Relaxed structures from a DFT study of these cases:
- the etch step (*Si)3SiH + H2O2(g) → (*Si)2SiH(OH) + *Si(OH) (H2O2 breaking the Si-Si back bond) on Si(111), with one H on each top Si atom
- the etch step H2O2(g) → H2O (near the surface, with no covalent bond to it) + O (on its neighbour Si and the site's own Si), with the surface's Si-Si (the named bond) parted (the first reaction of H2O2 near the Si-Si back bond of (*Si)3SiH) on Si(111), with one H on each top Si atom

They can include metastable forms and reference structures, such as a clean host or a free molecule. Learned potentials proposed many of the starting structures, and made any amorphous part.

A slab (H20O2Si54), relaxed in r2SCAN+rVV10 with the first 27 atoms held:
76
Lattice="11.531 0 0 -5.7655 9.9861 0 0 0 25" pbc="T T F"
H 1.922 1.11 6
H 5.765 1.11 6
H 9.609 1.11 6
H 0 4.438 6
H 3.844 4.438 6
H 7.687 4.438 6
H -1.922 7.767 6
H 1.922 7.767 6
H 5.766 7.767 6
Si 1.922 1.11 7.496
Si 5.765 1.11 7.496
Si 9.609 1.11 7.496
Si 0 4.438 7.496
Si 3.844 4.438 7.496
Si 7.687 4.438 7.496
Si -1.922 7.767 7.496
Si 1.922 7.767 7.496
Si 5.766 7.767 7.496
Si 0 0 8.28
Si 3.844 0 8.28
Si 7.687 0 8.28
Si -1.922 3.329 8.28
Si 1.922 3.329 8.28
Si 5.766 3.329 8.28
Si -3.844 6.657 8.28
Si 0 6.657 8.28
Si 3.844 6.657 8.28
Si -0.001 -0.001 10.629
Si 3.845 0.002 10.631
Si -1.922 3.328 10.629
Si 1.923 3.33 10.632
Si 5.765 3.326 10.63
Si -3.84 6.655 10.622
Si 0.002 6.657 10.631
Si 3.842 6.657 10.629
Si 1.922 9.985 10.629
Si 0.001 2.219 11.416
Si 3.843 2.22 11.429
Si 7.688 2.217 11.417
Si -1.92 5.546 11.414
Si 1.923 5.547 11.425
Si 5.77 5.548 11.402
Si -3.842 8.873 11.405
Si 0.001 8.876 11.42
Si 3.844 8.875 11.417
Si 5.775 5.549 13.746
Si -0.003 2.218 13.767
Si 3.844 2.217 13.789
Si 7.687 2.217 13.769
Si -1.92 5.545 13.763
Si 1.919 5.548 13.78
Si -3.842 8.862 13.75
Si 0 8.874 13.772
Si 3.844 8.873 13.768
Si 1.916 1.089 14.512
Si 5.769 1.105 14.54
Si 9.609 1.106 14.531
Si -0.003 4.436 14.538
Si 7.689 4.437 14.524
Si 3.857 4.45 14.519
Si -1.922 7.762 14.529
Si 1.923 7.768 14.539
Si 5.768 7.762 14.522
H 1.899 1.02 16.008
H 5.776 1.107 16.036
H 9.613 1.107 16.027
H -0.03 4.441 16.032
H 7.679 4.444 16.019
H 3.919 4.513 16.013
H -1.932 7.764 16.024
H 1.926 7.772 16.033
H 5.777 7.756 16.017
H 1.502 2.595 16.984
H 3.817 3.11 17.254
O 1.958 3.31 17.455
O 3.187 2.632 17.816

A slab (H20O2Si54), relaxed in r2SCAN+rVV10 with the first 27 atoms held:
76
Lattice="11.531 0 0 -5.7655 9.9861 0 0 0 25" pbc="T T F"
H 1.922 1.11 6
H 5.765 1.11 6
H 9.609 1.11 6
H 0 4.438 6
H 3.844 4.438 6
H 7.687 4.438 6
H -1.922 7.767 6
H 1.922 7.767 6
H 5.766 7.767 6
Si 1.922 1.11 7.496
Si 5.765 1.11 7.496
Si 9.609 1.11 7.496
Si 0 4.438 7.496
Si 3.844 4.438 7.496
Si 7.687 4.438 7.496
Si -1.922 7.767 7.496
Si 1.922 7.767 7.496
Si 5.766 7.767 7.496
Si 0 0 8.28
Si 3.844 0 8.28
Si 7.687 0 8.28
Si -1.922 3.329 8.28
Si 1.922 3.329 8.28
Si 5.766 3.329 8.28
Si -3.844 6.657 8.28
Si 0 6.657 8.28
Si 3.844 6.657 8.28
Si 3.844 0.006 10.632
Si 7.688 0 10.628
Si -1.923 3.33 10.627
Si 1.927 3.327 10.632
Si 5.761 3.327 10.632
Si -3.842 6.656 10.627
Si 0 6.656 10.627
Si 3.844 6.657 10.628
Si 5.765 9.985 10.628
Si 0 2.22 11.407
Si 3.845 2.219 11.445
Si 7.688 2.22 11.412
Si -1.92 5.548 11.418
Si 1.922 5.548 11.413
Si 5.767 5.547 11.413
Si -3.842 8.875 11.409
Si 0 8.876 11.41
Si 3.844 8.875 11.417
Si -0.005 2.22 13.755
Si 3.85 2.225 13.812
Si 7.689 2.219 13.762
Si -1.921 5.545 13.771
Si 1.927 5.548 13.762
Si 5.767 5.546 13.761
Si -3.844 8.868 13.758
Si 0.003 8.875 13.758
Si 3.843 8.874 13.769
Si 1.912 1.102 14.513
Si 5.78 1.1 14.537
Si 9.61 1.109 14.524
Si 0.007 4.437 14.525
Si 7.686 4.437 14.53
Si 3.847 4.455 14.547
Si -1.918 7.768 14.525
Si 1.92 7.764 14.53
Si 5.767 7.763 14.526
H 1.842 1.053 16.011
H 5.841 1.062 16.029
H 9.614 1.115 16.02
H 0.013 4.425 16.023
H 7.685 4.434 16.026
H 3.845 4.515 16.036
H -1.919 7.776 16.021
H 1.909 7.767 16.026
H 5.773 7.763 16.022
H 2.091 2.433 17.289
O 3.964 2.245 17.356
O 2.743 2.793 17.912
H 4.136 1.517 17.97

A slab (H20O2Si54), relaxed in r2SCAN+rVV10 with the first 27 atoms held:
76
Lattice="11.531 0 0 -5.7655 9.9861 0 0 0 25" pbc="T T F"
H 1.922 1.11 6
H 5.765 1.11 6
H 9.609 1.11 6
H 0 4.438 6
H 3.844 4.438 6
H 7.687 4.438 6
H -1.922 7.767 6
H 1.922 7.767 6
H 5.766 7.767 6
Si 1.922 1.11 7.496
Si 5.765 1.11 7.496
Si 9.609 1.11 7.496
Si 0 4.438 7.496
Si 3.844 4.438 7.496
Si 7.687 4.438 7.496
Si -1.922 7.767 7.496
Si 1.922 7.767 7.496
Si 5.766 7.767 7.496
Si 0 0 8.28
Si 3.844 0 8.28
Si 7.687 0 8.28
Si -1.922 3.329 8.28
Si 1.922 3.329 8.28
Si 5.766 3.329 8.28
Si -3.844 6.657 8.28
Si 0 6.657 8.28
Si 3.844 6.657 8.28
Si 3.846 0 10.619
Si 7.69 0 10.63
Si 11.528 0 10.63
Si -1.922 3.328 10.629
Si 1.921 3.332 10.63
Si 5.767 3.332 10.63
Si 0.003 6.654 10.63
Si 3.842 6.657 10.634
Si 7.686 6.654 10.63
Si 0.001 2.219 11.416
Si 3.844 2.216 11.401
Si 7.688 2.22 11.418
Si -1.921 5.547 11.416
Si 1.924 5.548 11.433
Si 5.764 5.549 11.43
Si -3.84 8.877 11.398
Si 0 8.876 11.404
Si 3.844 8.875 11.427
Si 3.845 2.217 13.744
Si -3.834 8.88 13.74
Si 0 8.878 13.749
Si 0.003 2.219 13.768
Si 7.686 2.218 13.771
Si -1.919 5.546 13.767
Si 1.928 5.543 13.793
Si 5.759 5.54 13.79
Si 3.84 8.876 13.785
Si 1.929 1.106 14.516
Si 5.76 1.107 14.519
Si 9.611 1.113 14.533
Si 0 4.436 14.537
Si 3.843 4.414 14.549
Si 7.692 4.437 14.535
Si -1.919 7.769 14.517
Si 1.91 7.77 14.536
Si 5.783 7.776 14.512
H 1.938 1.096 16.012
H 5.748 1.105 16.015
H 9.612 1.117 16.03
H 3.85 4.324 16.034
H -0.013 4.43 16.033
H 7.698 4.438 16.032
H -1.926 7.78 16.013
H 1.832 7.822 16.027
H 5.875 7.843 16.007
O 3.74 6.629 17.113
H 5.611 6.455 17.233
H 3.514 7.395 17.659
O 4.904 6.123 17.811

A slab (H20O2Si54), relaxed in r2SCAN+rVV10 with the first 27 atoms held:
76
Lattice="11.531 0 0 -5.7655 9.9861 0 0 0 25" pbc="T T F"
H 1.922 1.11 6
H 5.765 1.11 6
H 9.609 1.11 6
H 0 4.438 6
H 3.844 4.438 6
H 7.687 4.438 6
H -1.922 7.767 6
H 1.922 7.767 6
H 5.766 7.767 6
Si 1.922 1.11 7.496
Si 5.765 1.11 7.496
Si 9.609 1.11 7.496
Si 0 4.438 7.496
Si 3.844 4.438 7.496
Si 7.687 4.438 7.496
Si -1.922 7.767 7.496
Si 1.922 7.767 7.496
Si 5.766 7.767 7.496
Si 0 0 8.28
Si 3.844 0 8.28
Si 7.687 0 8.28
Si -1.922 3.329 8.28
Si 1.922 3.329 8.28
Si 5.766 3.329 8.28
Si -3.844 6.657 8.28
Si 0 6.657 8.28
Si 3.844 6.657 8.28
Si 3.845 0.023 10.626
Si 1.908 3.346 10.633
Si 5.78 3.347 10.633
Si 9.609 3.324 10.628
Si 0.006 6.641 10.63
Si 7.684 6.642 10.629
Si 3.844 6.654 10.637
Si 1.927 9.982 10.625
Si 5.761 9.982 10.625
Si 0 2.212 11.415
Si 7.689 2.212 11.415
Si 3.845 2.269 11.415
Si -1.921 5.539 11.422
Si -3.836 8.871 11.367
Si -0.005 8.87 11.367
Si 3.844 8.873 11.426
Si 1.933 5.548 11.459
Si 5.757 5.55 11.457
Si 3.845 1.973 13.746
Si -3.833 8.816 13.691
Si -0.005 8.811 13.69
Si 0.002 2.207 13.765
Si 7.684 2.206 13.764
Si -1.922 5.504 13.775
Si 1.919 5.564 13.821
Si 5.771 5.57 13.818
Si 3.845 8.861 13.778
Si 1.881 0.994 14.474
Si 5.809 0.988 14.471
Si 9.609 1.098 14.526
Si 0.012 4.421 14.549
Si 7.675 4.421 14.548
Si -1.92 7.735 14.498
Si 1.885 7.781 14.51
Si 5.808 7.785 14.51
O 3.854 3.291 14.862
Si 3.846 5.195 15.131
H 3.842 6.653 15.615
H 3.867 2.966 15.778
H 1.961 1.01 15.972
H 5.728 1.006 15.969
H 9.61 1.111 16.022
H -0.018 4.399 16.045
H 7.706 4.4 16.043
H -1.92 7.788 15.993
H 1.772 7.857 15.998
H 5.917 7.858 15.999
O 3.855 4.616 16.724
H 3.858 5.326 17.368

A slab (H20O2Si54), relaxed in r2SCAN+rVV10 with the first 27 atoms held:
76
Lattice="11.531 0 0 -5.7655 9.9861 0 0 0 25" pbc="T T F"
H 1.922 1.11 6
H 5.765 1.11 6
H 9.609 1.11 6
H 0 4.438 6
H 3.844 4.438 6
H 7.687 4.438 6
H -1.922 7.767 6
H 1.922 7.767 6
H 5.766 7.767 6
Si 1.922 1.11 7.496
Si 5.765 1.11 7.496
Si 9.609 1.11 7.496
Si 0 4.438 7.496
Si 3.844 4.438 7.496
Si 7.687 4.438 7.496
Si -1.922 7.767 7.496
Si 1.922 7.767 7.496
Si 5.766 7.767 7.496
Si 0 0 8.28
Si 3.844 0 8.28
Si 7.687 0 8.28
Si -1.922 3.329 8.28
Si 1.922 3.329 8.28
Si 5.766 3.329 8.28
Si -3.844 6.657 8.28
Si 0 6.657 8.28
Si 3.844 6.657 8.28
Si 3.844 0.001 10.629
Si 7.687 0.001 10.629
Si -1.922 3.33 10.629
Si 1.923 3.331 10.63
Si 5.766 3.329 10.63
Si -3.843 6.656 10.631
Si -0.001 6.656 10.632
Si 3.842 6.655 10.631
Si -5.762 9.983 10.623
Si 0.001 2.215 11.403
Si 3.845 2.22 11.417
Si 7.688 2.219 11.417
Si -1.921 5.547 11.424
Si 1.92 5.548 11.429
Si 5.766 5.547 11.42
Si -3.842 8.875 11.415
Si 0 8.876 11.415
Si 3.847 8.877 11.405
Si 0.003 2.21 13.747
Si 3.844 2.22 13.77
Si 7.689 2.22 13.768
Si -1.925 5.549 13.78
Si 1.923 5.548 13.788
Si 5.767 5.548 13.772
Si -3.841 8.875 13.765
Si -0.002 8.88 13.766
Si 3.856 8.882 13.751
Si 1.922 1.108 14.526
Si 5.768 1.111 14.531
Si 9.613 1.11 14.523
Si -0.005 4.421 14.519
Si 3.848 4.437 14.54
Si 7.686 4.437 14.539
Si -1.921 7.77 14.538
Si 1.934 7.782 14.513
Si 5.768 7.768 14.53
H 1.912 1.113 16.021
H 5.769 1.104 16.026
H 9.623 1.105 16.018
H -0.028 4.34 16.012
H 3.848 4.431 16.036
H 7.684 4.433 16.033
H -1.935 7.79 16.033
H 1.983 7.831 16.008
H 5.761 7.776 16.025
H 0.434 7.383 17.014
H 1.167 5.124 17.239
O 0.055 6.621 17.481
O 1.267 5.899 17.814

A slab (H20O2Si54), relaxed in r2SCAN+rVV10 with the first 27 atoms held:
76
Lattice="11.531 0 0 -5.7655 9.9861 0 0 0 25" pbc="T T F"
H 1.922 1.11 6
H 5.765 1.11 6
H 9.609 1.11 6
H 0 4.438 6
H 3.844 4.438 6
H 7.687 4.438 6
H -1.922 7.767 6
H 1.922 7.767 6
H 5.766 7.767 6
Si 1.922 1.11 7.496
Si 5.765 1.11 7.496
Si 9.609 1.11 7.496
Si 0 4.438 7.496
Si 3.844 4.438 7.496
Si 7.687 4.438 7.496
Si -1.922 7.767 7.496
Si 1.922 7.767 7.496
Si 5.766 7.767 7.496
Si 0 0 8.28
Si 3.844 0 8.28
Si 7.687 0 8.28
Si -1.922 3.329 8.28
Si 1.922 3.329 8.28
Si 5.766 3.329 8.28
Si -3.844 6.657 8.28
Si 0 6.657 8.28
Si 3.844 6.657 8.28
Si 0.001 -0.001 10.627
Si 7.687 -0.001 10.628
Si -1.921 3.329 10.628
Si 1.921 3.333 10.632
Si 5.767 3.328 10.628
Si -3.842 6.659 10.627
Si 0.004 6.654 10.633
Si 3.839 6.654 10.632
Si -1.922 9.983 10.628
Si 0.001 2.217 11.412
Si 3.844 2.217 11.407
Si 7.689 2.218 11.415
Si -1.921 5.548 11.413
Si 1.922 5.547 11.445
Si 5.767 5.549 11.408
Si -3.843 8.876 11.418
Si 0.001 8.875 11.414
Si 3.845 8.875 11.411
Si -0.001 2.221 13.76
Si 3.846 2.211 13.755
Si 7.69 2.218 13.766
Si -1.919 5.547 13.762
Si 1.915 5.547 13.812
Si 5.775 5.55 13.756
Si -3.841 8.876 13.771
Si 0.001 8.875 13.764
Si 3.844 8.877 13.759
Si 1.921 1.113 14.524
Si 5.768 1.107 14.524
Si 9.613 1.107 14.525
Si -0.014 4.428 14.547
Si 3.859 4.43 14.511
Si 7.692 4.438 14.525
Si -1.919 7.764 14.53
Si 1.925 7.779 14.54
Si 5.764 7.767 14.525
H 1.928 1.124 16.021
H 5.76 1.111 16.02
H 9.615 1.105 16.021
H -0.064 4.394 16.035
H 3.939 4.397 16.008
H 7.686 4.442 16.02
H -1.917 7.763 16.026
H 1.929 7.844 16.033
H 5.761 7.761 16.022
H 2.649 3.906 17.282
O 1.837 5.604 17.34
O 2.011 4.283 17.91
H 2.387 6.136 17.932

A slab (H20O2Si54), relaxed in r2SCAN+rVV10 with the first 27 atoms held:
76
Lattice="11.531 0 0 -5.7655 9.9861 0 0 0 25" pbc="T T F"
H 1.922 1.11 6
H 5.765 1.11 6
H 9.609 1.11 6
H 0 4.438 6
H 3.844 4.438 6
H 7.687 4.438 6
H -1.922 7.767 6
H 1.922 7.767 6
H 5.766 7.767 6
Si 1.922 1.11 7.496
Si 5.765 1.11 7.496
Si 9.609 1.11 7.496
Si 0 4.438 7.496
Si 3.844 4.438 7.496
Si 7.687 4.438 7.496
Si -1.922 7.767 7.496
Si 1.922 7.767 7.496
Si 5.766 7.767 7.496
Si 0 0 8.28
Si 3.844 0 8.28
Si 7.687 0 8.28
Si -1.922 3.329 8.28
Si 1.922 3.329 8.28
Si 5.766 3.329 8.28
Si -3.844 6.657 8.28
Si 0 6.657 8.28
Si 3.844 6.657 8.28
Si -1.922 3.329 10.629
Si 1.921 3.332 10.63
Si 5.767 3.331 10.63
Si 0.002 6.655 10.63
Si 3.844 6.659 10.634
Si 7.687 6.655 10.631
Si -1.922 9.984 10.62
Si 1.926 9.985 10.63
Si 5.762 9.985 10.63
Si 0.001 2.219 11.416
Si 3.844 2.215 11.399
Si 7.689 2.218 11.417
Si -1.92 5.547 11.418
Si 1.925 5.549 11.428
Si 5.765 5.548 11.428
Si -3.842 8.876 11.405
Si -0.001 8.878 11.401
Si 3.845 8.875 11.432
Si 3.844 2.209 13.743
Si -0.001 8.877 13.744
Si 0 2.218 13.767
Si 7.688 2.217 13.768
Si -1.92 5.549 13.771
Si 1.921 5.557 13.787
Si 5.768 5.55 13.786
Si -3.84 8.875 13.751
Si 3.84 8.874 13.791
Si 1.925 1.105 14.518
Si 5.763 1.105 14.517
Si 9.611 1.111 14.537
Si 0.001 4.435 14.534
Si 3.844 4.419 14.514
Si 7.692 4.435 14.534
Si -1.918 7.772 14.521
Si 1.906 7.779 14.546
Si 5.777 7.775 14.536
H 1.937 1.104 16.014
H 5.753 1.099 16.013
H 9.611 1.124 16.032
H 3.848 4.313 16.01
H 0 4.43 16.031
H 7.695 4.432 16.03
H -1.91 7.782 16.016
H 1.826 7.816 16.031
H 5.858 7.818 16.028
O 3.885 6.768 17.119
H 2.737 5.279 17.255
H 4.667 6.531 17.637
O 2.848 6.05 17.833

A slab (H20O2Si54), relaxed in r2SCAN+rVV10 with the first 27 atoms held:
76
Lattice="11.531 0 0 -5.7655 9.9861 0 0 0 25" pbc="T T F"
H 1.922 1.11 6
H 5.765 1.11 6
H 9.609 1.11 6
H 0 4.438 6
H 3.844 4.438 6
H 7.687 4.438 6
H -1.922 7.767 6
H 1.922 7.767 6
H 5.766 7.767 6
Si 1.922 1.11 7.496
Si 5.765 1.11 7.496
Si 9.609 1.11 7.496
Si 0 4.438 7.496
Si 3.844 4.438 7.496
Si 7.687 4.438 7.496
Si -1.922 7.767 7.496
Si 1.922 7.767 7.496
Si 5.766 7.767 7.496
Si 0 0 8.28
Si 3.844 0 8.28
Si 7.687 0 8.28
Si -1.922 3.329 8.28
Si 1.922 3.329 8.28
Si 5.766 3.329 8.28
Si -3.844 6.657 8.28
Si 0 6.657 8.28
Si 3.844 6.657 8.28
Si 0.001 0 10.629
Si 3.842 0.002 10.63
Si 7.69 0.003 10.63
Si 1.923 3.326 10.63
Si 5.766 3.33 10.634
Si 9.607 3.326 10.63
Si 0.001 6.655 10.619
Si 3.848 6.656 10.63
Si 7.684 6.656 10.63
Si 0 2.218 11.418
Si 3.846 2.22 11.427
Si 7.686 2.22 11.43
Si -1.919 5.549 11.402
Si 1.922 5.548 11.404
Si 5.767 5.546 11.433
Si -3.843 8.876 11.417
Si 0.001 8.873 11.397
Si 3.845 8.876 11.416
Si -1.919 5.548 13.745
Si 1.921 5.547 13.75
Si 0.002 8.866 13.74
Si 0 2.221 13.771
Si 3.842 2.222 13.786
Si 7.691 2.228 13.789
Si 5.773 5.545 13.792
Si -3.842 8.874 13.768
Si 3.847 8.875 13.767
Si 1.92 1.106 14.534
Si 5.767 1.09 14.512
Si 9.612 1.106 14.535
Si 0 4.444 14.52
Si 3.836 4.447 14.536
Si 7.707 4.45 14.548
Si -1.915 7.763 14.517
Si 1.922 7.764 14.516
Si 5.768 7.768 14.537
H 5.755 0.976 16.006
H 1.917 1.103 16.03
H 9.614 1.1 16.032
H -0.003 4.455 16.015
H 3.754 4.488 16.028
H 7.787 4.488 16.033
H -1.902 7.761 16.012
H 1.909 7.765 16.013
H 5.767 7.782 16.033
O 5.742 3.427 17.12
H 6.815 1.884 17.229
H 4.975 3.253 17.684
O 6.769 2.667 17.803

A slab (H20O2Si54), relaxed in r2SCAN+rVV10 with the first 27 atoms held:
76
Lattice="11.531 0 0 -5.7655 9.9861 0 0 0 25" pbc="T T F"
H 1.922 1.11 6
H 5.765 1.11 6
H 9.609 1.11 6
H 0 4.438 6
H 3.844 4.438 6
H 7.687 4.438 6
H -1.922 7.767 6
H 1.922 7.767 6
H 5.766 7.767 6
Si 1.922 1.11 7.496
Si 5.765 1.11 7.496
Si 9.609 1.11 7.496
Si 0 4.438 7.496
Si 3.844 4.438 7.496
Si 7.687 4.438 7.496
Si -1.922 7.767 7.496
Si 1.922 7.767 7.496
Si 5.766 7.767 7.496
Si 0 0 8.28
Si 3.844 0 8.28
Si 7.687 0 8.28
Si -1.922 3.329 8.28
Si 1.922 3.329 8.28
Si 5.766 3.329 8.28
Si -3.844 6.657 8.28
Si 0 6.657 8.28
Si 3.844 6.657 8.28
Si 0.004 0.009 10.629
Si 1.913 3.331 10.635
Si 5.735 3.316 10.622
Si 9.605 3.33 10.629
Si 7.662 6.635 10.605
Si 0.007 6.652 10.645
Si 3.838 6.677 10.633
Si -1.95 9.98 10.64
Si 1.906 9.985 10.63
Si -0.007 2.223 11.424
Si 3.828 2.217 11.415
Si 7.669 2.224 11.392
Si -1.93 5.549 11.407
Si 1.949 5.542 11.449
Si 5.731 5.529 11.39
Si -3.867 8.843 11.411
Si -0.019 8.876 11.425
Si 3.842 8.899 11.42
Si 6.575 6.126 13.458
Si 7.623 2.237 13.736
Si 3.803 2.142 13.76
Si 0.037 2.201 13.774
Si -1.841 5.507 13.753
Si 1.983 5.567 13.817
Si -3.98 8.641 13.752
Si -0.066 8.856 13.782
Si 3.7 9.022 13.765
Si 1.914 0.941 14.455
Si 5.743 1.093 14.538
Si 9.556 1.23 14.52
Si 0.055 4.431 14.516
Si 7.759 4.423 14.452
Si -1.968 7.715 14.543
Si 1.875 7.793 14.568
O 5.468 6.568 14.772
Si 5.541 8.279 14.915
Si 3.285 4.026 15.019
H 5.078 5.8 15.39
H 7.62 4.53 15.945
O 4.575 4.681 15.949
H 1.919 0.986 15.955
H 5.756 1.13 16.037
H 9.542 1.201 16.017
H -0.006 4.457 16.009
H -1.935 7.714 16.04
H 2.387 3.555 16.107
H 1.896 7.816 16.063
H 5.276 4.067 16.202
H 5.44 8.563 16.375
